Relaxed point defects in Na2Sn2S3 (C2/c)

Each is one defect in a periodic cell, named by the atoms that it adds and removes. Nearby atoms may have rearranged, and its site needn't be the most stable one. Unless it was free, the lattice is the bulk crystal's, which may come from another functional.

One interstitial H atom (HNa16S24Sn16, charge +1), loosely relaxed in r2SCAN+rVV10:
57
Lattice="2.0832 7.7208 -6.8044 2.0832 -7.7208 -6.8044 -11.4266 0 -6.8037" pbc="T T T"
Na -6.704 -1.008 -17.091
Sn -3.472 0.863 -16.564
S -5.923 1.654 -15.599
S -8.817 -1.189 -15.299
H -5.482 2.925 -15.212
S -5.186 -2.344 -15.077
Sn -7.457 -2.959 -14.016
Sn -0.729 0.812 -14.046
Sn -7.565 4.674 -13.91
Na -4.302 -4.66 -13.702
Na 2.433 -0.864 -13.683
Na -7.701 0.836 -13.501
Na -4.053 2.923 -13.348
Sn -4.494 -0.818 -13.145
S -0.083 2.42 -12.174
S -6.787 -1.412 -12.102
S -6.767 6.299 -12.126
S 3.641 1.168 -11.978
S -3.127 -2.613 -11.916
S -3.113 5.06 -11.856
S -6.143 -5.338 -11.71
S -6.172 2.38 -11.67
S 0.577 -1.411 -11.647
Sn -8.52 -4.614 -11.044
Sn -1.73 -0.825 -10.621
Sn -8.485 2.987 -10.649
Na -5.339 -3.014 -10.26
Na 1.417 0.902 -10.253
Na -1.96 -4.701 -10.176
Na -5.359 4.675 -10.229
Na -8.685 -0.889 -10.114
Na -1.915 2.99 -10.105
Sn 1.203 -3.01 -9.763
Sn 1.202 4.691 -9.769
Sn -5.532 0.82 -9.739
S -1.104 -2.436 -8.737
S -7.839 1.425 -8.739
S -1.092 5.296 -8.741
S -4.2 -5.082 -8.513
S -4.161 2.633 -8.502
S -0.536 -6.33 -8.313
S -7.3 -2.698 -8.223
S -0.481 1.414 -8.248
Sn -2.785 0.855 -7.196
Na 0.365 -0.855 -6.856
Na -9.709 0.784 -6.809
Na -2.972 -2.963 -6.722
Na -2.971 4.717 -6.743
Sn -6.558 -0.966 -6.451
Sn 0.11 -4.741 -6.444
Sn 0.176 3.008 -6.365
S -2.127 2.456 -5.322
S 1.535 1.209 -5.069
S -1.512 -1.423 -4.84
Sn -3.813 -0.836 -3.824
Na -0.669 0.861 -3.441
S 0.516 -1.257 -1.683

One interstitial H atom (HNa16S24Sn16, charge -1), relaxed in r2SCAN+rVV10:
57
Lattice="2.0832 7.7208 -6.8044 2.0832 -7.7208 -6.8044 -11.4266 0 -6.8037" pbc="T T T"
S -7.744 1.307 -18.736
Na -6.604 -0.855 -16.962
Sn -3.408 0.832 -16.537
S -5.737 1.38 -15.516
S -8.828 -1.236 -15.281
S -5.13 -2.451 -15.083
Sn -7.467 4.726 -14.087
Sn -7.431 -3.028 -14.024
Sn -0.658 0.926 -13.971
Na -4.268 -4.722 -13.666
Na -4.309 3.024 -13.666
Na -7.664 0.843 -13.567
Sn -4.486 -0.845 -13.203
S 0.147 2.585 -12.188
S -6.806 6.28 -12.158
S -6.782 -1.43 -12.146
S -3.104 -2.634 -11.912
S -3.151 5.005 -11.948
S -6.113 -5.334 -11.66
S 0.625 -1.468 -11.651
S -6.205 2.395 -11.684
Sn -1.682 -0.828 -10.692
Sn -8.503 3.02 -10.673
Sn -8.408 -4.704 -10.59
Na -5.315 -3.012 -10.261
Na 1.454 0.865 -10.311
Na -5.329 4.679 -10.289
Na -1.925 -4.719 -10.152
Na -8.689 -0.829 -10.194
Na -1.876 3.019 -10.193
Sn 1.357 4.615 -9.958
Sn -5.553 0.83 -9.772
Sn 1.197 -3.054 -9.692
S -1.116 -2.393 -8.752
S -7.854 1.457 -8.757
S -1.209 5.246 -8.718
S -10.869 -1.221 -8.582
S -4.156 2.627 -8.554
S -4.157 -5.042 -8.504
S -0.564 -6.419 -8.38
S -7.234 -2.434 -8.307
S -0.471 1.368 -8.302
Sn -2.783 0.836 -7.245
Na 0.346 6.818 -6.988
Na 0.352 -0.865 -6.786
Na -9.703 0.832 -6.756
Na -2.999 4.728 -6.761
Na -2.987 -2.944 -6.742
Sn 0.368 -4.562 -6.467
Sn 0.172 3.035 -6.485
Sn -6.554 -0.906 -6.373
S -2.12 2.459 -5.396
S 1.542 1.231 -5.127
S -1.621 -1.374 -4.815
H 0.509 -3.342 -4.744
Sn -3.891 -0.858 -3.694
Na -0.687 0.859 -3.476
